Relaxed structures from a DFT study of atomic O adsorbed on bare Ti(0001)

They can include metastable forms and reference structures, such as a clean host or a free molecule. Learned potentials proposed many of the starting structures, and made any amorphous part.

A slab (OTi64, net moment 12.6 μB), relaxed in rev-vdW-DF2 with the first 32 atoms held:
65
Lattice="11.6682 0 0 -5.8341 10.1049 0 0 0 23.9136" pbc="T T F"
Ti 0 1.684 4.982
Ti 2.917 1.684 4.982
Ti 5.834 1.684 4.982
Ti 8.751 1.684 4.982
Ti -1.459 4.211 4.982
Ti 1.459 4.211 4.982
Ti 4.375 4.211 4.982
Ti 7.293 4.211 4.982
Ti -2.917 6.737 4.982
Ti 0 6.737 4.982
Ti 2.917 6.737 4.982
Ti 5.834 6.737 4.982
Ti -4.375 9.262 4.982
Ti -1.459 9.262 4.982
Ti 1.459 9.262 4.982
Ti 4.375 9.262 4.982
Ti 1.459 0.842 7.287
Ti 4.375 0.842 7.287
Ti 7.293 0.842 7.287
Ti 10.209 0.842 7.287
Ti 0 3.369 7.287
Ti 2.918 3.369 7.287
Ti 5.834 3.369 7.287
Ti 8.751 3.369 7.287
Ti -1.459 5.895 7.287
Ti 1.459 5.895 7.287
Ti 4.375 5.895 7.287
Ti 7.293 5.895 7.287
Ti -2.917 8.421 7.287
Ti 0 8.421 7.287
Ti 2.918 8.421 7.287
Ti 5.834 8.421 7.287
Ti 0.016 1.656 9.655
Ti 2.913 1.686 9.696
Ti 5.814 1.656 9.655
Ti 8.749 1.724 9.692
Ti -1.481 4.225 9.712
Ti 1.492 4.21 9.655
Ti 4.34 4.209 9.658
Ti 7.313 4.223 9.712
Ti -2.917 6.713 9.712
Ti -0.035 6.719 9.692
Ti 5.862 6.72 9.692
Ti 2.916 6.784 9.667
Ti 1.498 9.24 9.665
Ti 4.334 9.241 9.668
Ti -4.393 9.293 9.657
Ti -1.444 9.295 9.655
Ti 7.282 0.831 11.808
Ti 10.233 0.83 11.809
Ti 0.041 3.345 11.775
Ti 5.807 3.344 11.778
Ti 1.482 5.881 11.808
Ti 4.365 5.88 11.812
Ti 0.005 8.436 11.808
Ti 5.841 8.437 11.812
Ti -2.909 8.457 11.778
Ti 1.469 0.841 11.866
Ti 4.374 0.843 11.861
Ti 2.923 3.358 11.867
Ti 2.924 8.416 11.878
Ti 8.759 3.375 11.988
Ti -1.46 5.885 11.988
Ti 7.307 5.887 11.986
O -2.913 5.051 12.945

A slab (OTi64, net moment 4 μB), relaxed in vdW-DF2 with the first 32 atoms held:
65
Lattice="11.8977 0 0 -5.9488 10.3037 0 0 0 24.384" pbc="T T F"
Ti 0 1.717 5.08
Ti 2.975 1.717 5.08
Ti 5.949 1.717 5.08
Ti 8.924 1.717 5.08
Ti -1.487 4.294 5.08
Ti 1.487 4.294 5.08
Ti 4.461 4.294 5.08
Ti 7.436 4.294 5.08
Ti -2.975 6.869 5.08
Ti 0 6.869 5.08
Ti 2.975 6.869 5.08
Ti 5.949 6.869 5.08
Ti -4.461 9.445 5.08
Ti -1.487 9.445 5.08
Ti 1.487 9.445 5.08
Ti 4.461 9.445 5.08
Ti 1.487 0.859 7.43
Ti 4.461 0.859 7.43
Ti 7.436 0.859 7.43
Ti 10.41 0.859 7.43
Ti 0 3.435 7.43
Ti 2.975 3.435 7.43
Ti 5.949 3.435 7.43
Ti 8.924 3.435 7.43
Ti -1.487 6.011 7.43
Ti 1.487 6.011 7.43
Ti 4.461 6.011 7.43
Ti 7.436 6.011 7.43
Ti -2.975 8.586 7.43
Ti 0 8.586 7.43
Ti 2.975 8.586 7.43
Ti 5.949 8.586 7.43
Ti 0.005 1.697 9.846
Ti 5.926 1.697 9.845
Ti 1.508 4.299 9.847
Ti 4.426 4.298 9.848
Ti -4.483 9.473 9.848
Ti -1.481 9.475 9.845
Ti 2.962 1.725 9.879
Ti 8.915 1.751 9.879
Ti -1.512 4.308 9.899
Ti 7.447 4.306 9.901
Ti -2.98 6.853 9.901
Ti -0.034 6.86 9.88
Ti 2.967 6.908 9.856
Ti 5.964 6.861 9.881
Ti 1.511 9.431 9.854
Ti 4.424 9.432 9.856
Ti 7.423 0.854 12.043
Ti 10.426 0.853 12.048
Ti 0.04 3.411 12.016
Ti 5.913 3.411 12.017
Ti 1.5 6.001 12.047
Ti 4.45 6 12.05
Ti -2.972 8.629 12.017
Ti -0.003 8.601 12.044
Ti 5.953 8.602 12.05
Ti 1.492 0.86 12.09
Ti 4.453 0.864 12.084
Ti 2.976 3.43 12.091
Ti 2.976 8.586 12.091
Ti 8.927 3.437 12.217
Ti -1.487 6.006 12.217
Ti 7.44 6.008 12.216
O -2.974 5.152 13.177

A slab (OTi64, net moment 4.5 μB), relaxed in RPBE with the first 32 atoms held:
65
Lattice="11.8731 0 0 -5.9366 10.2824 0 0 0 24.3336" pbc="T T F"
Ti 0 1.714 5.069
Ti 2.969 1.714 5.069
Ti 5.936 1.714 5.069
Ti 8.905 1.714 5.069
Ti -1.484 4.285 5.069
Ti 1.484 4.285 5.069
Ti 4.452 4.285 5.069
Ti 7.421 4.285 5.069
Ti -2.969 6.855 5.069
Ti 0 6.855 5.069
Ti 2.969 6.855 5.069
Ti 5.936 6.855 5.069
Ti -4.452 9.425 5.069
Ti -1.484 9.425 5.069
Ti 1.484 9.425 5.069
Ti 4.452 9.425 5.069
Ti 1.484 0.857 7.415
Ti 4.452 0.857 7.415
Ti 7.421 0.857 7.415
Ti 10.388 0.857 7.415
Ti 0 3.428 7.415
Ti 2.969 3.428 7.415
Ti 5.936 3.428 7.415
Ti 8.905 3.428 7.415
Ti -1.484 5.998 7.415
Ti 1.484 5.998 7.415
Ti 4.452 5.998 7.415
Ti 7.421 5.998 7.415
Ti -2.969 8.569 7.415
Ti 0 8.569 7.415
Ti 2.969 8.569 7.415
Ti 5.936 8.569 7.415
Ti 0.013 1.687 9.832
Ti 5.922 1.688 9.832
Ti 1.515 4.285 9.832
Ti 4.421 4.285 9.832
Ti -4.47 9.45 9.832
Ti -1.468 9.451 9.832
Ti 2.969 1.714 9.872
Ti 8.906 1.753 9.866
Ti -1.508 4.299 9.881
Ti 7.444 4.298 9.88
Ti -2.968 6.829 9.88
Ti -0.033 6.835 9.866
Ti 5.97 6.835 9.868
Ti 2.968 6.889 9.862
Ti 1.513 9.409 9.862
Ti 4.423 9.41 9.863
Ti 7.417 0.867 12.039
Ti 10.393 0.867 12.041
Ti 0.036 3.407 11.994
Ti 5.902 3.408 11.994
Ti 1.478 5.991 12.04
Ti 4.457 5.99 12.04
Ti -2.969 8.61 11.994
Ti -0.01 8.567 12.039
Ti 5.946 8.568 12.04
Ti 1.484 0.857 12.072
Ti 4.453 0.857 12.072
Ti 2.969 3.425 12.073
Ti 2.968 8.569 12.105
Ti 8.904 3.457 12.191
Ti -1.51 5.984 12.191
Ti 7.445 5.984 12.193
O -2.97 5.143 13.169
